Relaxed structures: Fm-3m YH2(111) on P63mc BeO(11-20)

7 cells of YH2(111) on 4 of BeO(11-20), with [12-3] along [1-100]; the film is strained by +3.8% and −4.1% in the plane and +0.1% along its normal. The learned potential PET-MAD placed the film on the substrate, for up to three pairs of terminations. DFT then relaxed up to 6 Å on each side of the interface, with the rest of the substrate held and the rest of the film rigid, and the same atoms of each slab alone.

The interface (96 Be, 56 H, 96 O and 28 Y atoms), relaxed in r2SCAN+rVV10:
276
Lattice="0 9.3139 0 -8.7324 -4.657 0 0 0 40.32" pbc="T T F"
O -8.159 -0.753 6.725
O -3.793 -0.753 6.725
O -5.976 0.756 6.724
O -1.61 0.756 6.724
O -8.159 3.904 6.725
O -3.793 3.904 6.725
O -5.976 5.413 6.724
O -1.61 5.413 6.724
Be -6.658 -0.605 6.905
Be -2.291 -0.605 6.905
Be -4.474 0.61 6.905
Be -0.107 0.61 6.905
Be -6.658 4.052 6.905
Be -2.291 4.052 6.905
Be -4.474 5.267 6.905
Be -0.107 5.266 6.905
O -8.194 -3.106 8.02
Be -6.546 -3.087 7.988
Be -8.73 -1.568 7.988
Be -4.364 -1.567 7.988
O -6.012 -1.548 8.019
O -8.194 1.551 8.02
Be -6.546 1.57 7.988
O -3.828 1.551 8.02
Be -2.18 1.57 7.988
Be -8.73 3.09 7.988
O -6.012 3.109 8.019
Be -4.364 3.09 7.988
O -1.646 3.108 8.019
O -3.828 6.208 8.02
Be -2.18 6.227 7.988
O -1.646 7.766 8.019
O -8.2 -0.78 9.378
Be -6.554 -0.771 9.394
O -3.833 -0.78 9.378
Be -2.188 -0.771 9.394
O -6.017 0.781 9.377
Be -4.371 0.772 9.393
O -1.651 0.781 9.377
Be -0.004 0.772 9.393
O -8.2 3.877 9.378
Be -6.554 3.886 9.394
O -3.833 3.877 9.378
Be -2.188 3.886 9.394
O -6.017 5.438 9.377
Be -4.371 5.429 9.393
O -1.651 5.438 9.377
Be -0.004 5.429 9.393
O -8.2 -3.105 10.715
Be -6.55 -3.105 10.715
O -6.017 -1.552 10.715
Be -4.366 -1.552 10.715
O -8.2 1.552 10.715
Be -6.55 1.552 10.715
O -3.833 1.552 10.715
Be -2.183 1.552 10.715
O -6.017 3.105 10.715
Be -4.366 3.105 10.715
O -1.65 3.105 10.715
Be 0 3.105 10.715
O -3.833 6.209 10.715
Be -2.183 6.209 10.715
O -1.65 7.762 10.715
Be 0 7.762 10.715
O -8.2 -0.776 12.059
Be -6.55 -0.776 12.059
O -3.833 -0.776 12.059
Be -2.183 -0.776 12.059
O -6.017 0.776 12.059
Be -4.366 0.776 12.059
O -1.65 0.776 12.059
Be 0 0.776 12.059
O -8.2 3.881 12.059
Be -6.55 3.881 12.059
O -3.833 3.881 12.059
Be -2.183 3.881 12.059
O -6.017 5.433 12.059
Be -4.366 5.433 12.059
O -1.65 5.433 12.059
Be 0 5.433 12.059
O -8.2 -3.105 13.404
Be -6.55 -3.105 13.404
O -6.017 -1.552 13.404
Be -4.366 -1.552 13.404
O -8.2 1.552 13.404
Be -6.55 1.552 13.404
O -3.833 1.552 13.404
Be -2.183 1.552 13.404
O -6.017 3.105 13.404
Be -4.366 3.105 13.404
O -1.65 3.105 13.404
Be 0 3.105 13.404
O -3.833 6.209 13.404
Be -2.183 6.209 13.404
O -1.65 7.762 13.404
Be 0 7.762 13.404
O -8.2 -0.776 14.748
Be -6.55 -0.776 14.748
O -3.833 -0.776 14.748
Be -2.183 -0.776 14.748
O -6.017 0.776 14.748
Be -4.366 0.776 14.748
O -1.65 0.776 14.748
Be 0 0.776 14.748
O -8.2 3.881 14.748
Be -6.55 3.881 14.748
O -3.833 3.881 14.748
Be -2.183 3.881 14.748
O -6.017 5.433 14.748
Be -4.366 5.433 14.748
O -1.65 5.433 14.748
Be 0 5.433 14.748
O -8.2 -3.105 16.092
Be -6.55 -3.105 16.092
O -6.017 -1.552 16.092
Be -4.366 -1.552 16.092
O -8.2 1.552 16.092
Be -6.55 1.552 16.092
O -3.833 1.552 16.092
Be -2.183 1.552 16.092
O -6.017 3.105 16.092
Be -4.366 3.105 16.092
O -1.65 3.105 16.092
Be 0 3.105 16.092
O -3.833 6.209 16.092
Be -2.183 6.209 16.092
O -1.65 7.762 16.092
Be 0 7.762 16.092
O -8.199 -0.778 17.439
Be -6.548 -0.778 17.443
O -3.833 -0.776 17.441
Be -2.188 -0.776 17.444
O -6.017 0.773 17.438
Be -4.369 0.775 17.439
O -1.652 0.773 17.441
Be -0.004 0.78 17.44
O -8.198 3.884 17.428
Be -6.544 3.879 17.434
O -3.832 3.883 17.429
Be -2.184 3.88 17.433
O -6.017 5.433 17.43
Be -4.366 5.436 17.439
O -1.647 5.434 17.43
Be 0.001 5.429 17.434
Be 0 7.763 18.74
O -8.207 -3.11 18.79
Be -6.549 -3.101 18.765
O -6.021 -1.55 18.785
Be -4.372 -1.552 18.787
Be -6.545 1.545 18.782
O -3.84 1.548 18.78
Be -2.197 1.55 18.778
O -8.194 1.552 18.774
O -6.012 3.097 18.773
Be -4.363 3.105 18.767
O -1.651 3.099 18.769
Be -0.006 3.096 18.775
O -3.825 6.215 18.775
Be -2.182 6.214 18.763
O -1.649 7.768 18.799
O -8.211 -0.792 20.142
Be -8.703 0.743 20.13
O -6.028 0.764 20.149
O -1.676 0.765 20.15
O -8.184 3.893 20.107
Be -6.518 3.891 20.128
O -3.812 3.901 20.094
Be -2.18 3.886 20.127
O -6.001 5.42 20.087
O -1.612 5.432 20.096
Be -6.566 -0.797 20.181
O -3.852 -0.776 20.156
Be -2.209 -0.766 20.185
Be -4.394 0.769 20.151
Be -0.029 0.781 20.161
Be -4.337 5.444 20.158
Be -0.069 7.602 21.17
Be -6.633 -3.148 21.336
Be -4.468 -1.643 21.408
O -8.134 1.593 21.427
O -3.885 1.573 21.441
Be -2.306 1.602 21.39
Be -6.524 1.667 21.42
Be -0.083 3.023 21.397
Be -4.367 3.097 21.375
O -1.667 3.061 21.413
O -5.962 3.161 21.439
Be -2.15 6.245 21.354
O -3.742 6.257 21.437
O -8.241 -3.123 21.494
O -6.069 -1.656 21.452
O -1.555 7.786 21.508
H -3.85 3.912 22.622
H -6.288 5.517 22.613
H -1.659 5.536 22.601
H -4.146 -1.154 22.754
H -8.501 -0.902 22.788
H -6.193 1.27 22.828
H -2.157 1.182 22.873
Y -0.706 -0.045 23.699
Y -8.212 1.115 23.747
Y -1.954 3.309 23.73
Y -6.878 -2.08 23.763
Y -4.329 0.623 23.753
Y -5.682 3.863 23.755
Y -3.176 6.548 23.801
H -7.766 3.228 24.161
H -2.655 -0.72 24.404
H -6.436 -0.057 24.441
H -0.207 1.975 24.365
H -5.176 5.912 24.441
H -3.972 2.643 24.451
H -1.509 5.248 24.577
H -6.876 -2.061 25.946
H -0.647 -0.068 25.872
H -4.373 0.601 25.944
H -8.141 1.25 25.957
H -1.9 3.254 25.967
H -5.647 3.921 25.964
H -3.138 6.586 25.988
Y -0.203 1.975 26.642
Y -7.696 3.306 26.625
Y -2.69 -0.682 26.668
Y -6.422 -0.02 26.665
Y -3.95 2.638 26.68
Y -1.452 5.287 26.699
Y -5.18 5.968 26.671
H -4.733 -1.31 27.447
H -8.479 -0.656 27.444
H -2.239 1.355 27.441
H -6.006 2.025 27.439
H -7.244 5.335 27.435
H -0.995 7.348 27.442
H -3.506 4.674 27.453
H -2.687 -0.677 28.912
H -6.43 -0.011 28.912
H -0.192 1.985 28.912
H -3.935 2.65 28.912
H -7.677 3.315 28.912
H -1.44 5.311 28.912
H -5.182 5.976 28.912
Y -4.743 -1.304 29.665
Y -8.486 -0.639 29.665
Y -2.248 1.357 29.665
Y -5.991 2.022 29.665
Y -3.496 4.683 29.665
Y -7.238 5.348 29.665
Y -1.001 7.344 29.665
H -6.798 -1.931 30.438
H -0.56 0.065 30.438
H -4.303 0.73 30.438
H -8.045 1.395 30.438
H -1.808 3.391 30.438
H -5.55 4.056 30.438
H -3.055 6.717 30.438
H -4.737 -1.283 31.951
H -8.48 -0.618 31.951
H -2.243 1.378 31.951
H -5.985 2.043 31.951
H -3.49 4.704 31.951
H -7.232 5.369 31.951
H -0.995 7.365 31.951
Y -6.784 -1.908 32.634
Y -0.547 0.088 32.634
Y -4.289 0.753 32.634
Y -8.032 1.419 32.634
Y -1.794 3.414 32.634
Y -5.537 4.08 32.634
Y -3.042 6.741 32.634
H -2.609 -0.545 33.575
H -6.352 0.12 33.575
H -0.115 2.116 33.575
H -3.857 2.781 33.575
H -7.599 3.447 33.575
H -1.362 5.442 33.575
H -5.104 6.108 33.575

The strained slab of Fm-3m YH2(111) alone (56 H and 28 Y atoms), relaxed in r2SCAN+rVV10:
84
Lattice="0 9.3139 0 -8.7324 -4.657 0 0 0 24" pbc="T T F"
H -4.839 -1.534 6.639
H -8.582 -0.869 6.639
H -2.344 1.127 6.639
H -6.087 1.792 6.639
H -3.592 4.453 6.639
H -7.334 5.119 6.639
H -1.097 7.114 6.639
Y -6.902 -2.172 7.593
Y -0.664 -0.176 7.593
Y -4.407 0.489 7.593
Y -8.149 1.154 7.593
Y -1.912 3.15 7.593
Y -5.654 3.815 7.593
Y -3.159 6.477 7.593
H -2.714 -0.79 8.216
H -6.456 -0.124 8.216
H -0.219 1.871 8.216
H -3.961 2.537 8.216
H -7.704 3.202 8.216
H -1.466 5.198 8.216
H -5.209 5.863 8.216
H -6.88 -2.132 9.751
H -0.642 -0.136 9.751
H -4.385 0.529 9.751
H -8.127 1.194 9.751
H -1.89 3.19 9.751
H -5.632 3.856 9.751
H -3.137 6.517 9.751
Y -2.694 -0.752 10.492
Y -6.436 -0.087 10.492
Y -0.199 1.909 10.492
Y -3.941 2.574 10.492
Y -7.684 3.24 10.492
Y -1.446 5.235 10.492
Y -5.189 5.901 10.492
H -4.742 -1.373 11.268
H -8.484 -0.707 11.268
H -2.247 1.288 11.268
H -5.989 1.954 11.268
H -3.494 4.615 11.268
H -7.237 5.28 11.268
H -0.999 7.276 11.268
H -2.683 -0.738 12.736
H -6.426 -0.072 12.736
H -0.188 1.924 12.736
H -3.931 2.589 12.736
H -7.673 3.254 12.736
H -1.436 5.25 12.736
H -5.178 5.915 12.736
Y -4.739 -1.365 13.488
Y -8.482 -0.7 13.488
Y -2.244 1.296 13.488
Y -5.987 1.961 13.488
Y -3.492 4.622 13.488
Y -7.234 5.287 13.488
Y -0.997 7.283 13.488
H -6.794 -1.992 14.262
H -0.556 0.004 14.262
H -4.299 0.669 14.262
H -8.041 1.334 14.262
H -1.804 3.33 14.262
H -5.546 3.995 14.262
H -3.051 6.656 14.262
H -4.733 -1.345 15.775
H -8.476 -0.679 15.775
H -2.238 1.317 15.775
H -5.981 1.982 15.775
H -3.486 4.643 15.775
H -7.228 5.308 15.775
H -0.991 7.304 15.775
Y -6.78 -1.969 16.458
Y -0.543 0.027 16.458
Y -4.285 0.692 16.458
Y -8.028 1.358 16.458
Y -1.79 3.353 16.458
Y -5.533 4.019 16.458
Y -3.038 6.68 16.458
H -2.605 -0.606 17.398
H -6.348 0.059 17.398
H -0.11 2.055 17.398
H -3.853 2.72 17.398
H -7.595 3.386 17.398
H -1.358 5.381 17.398
H -5.1 6.047 17.398
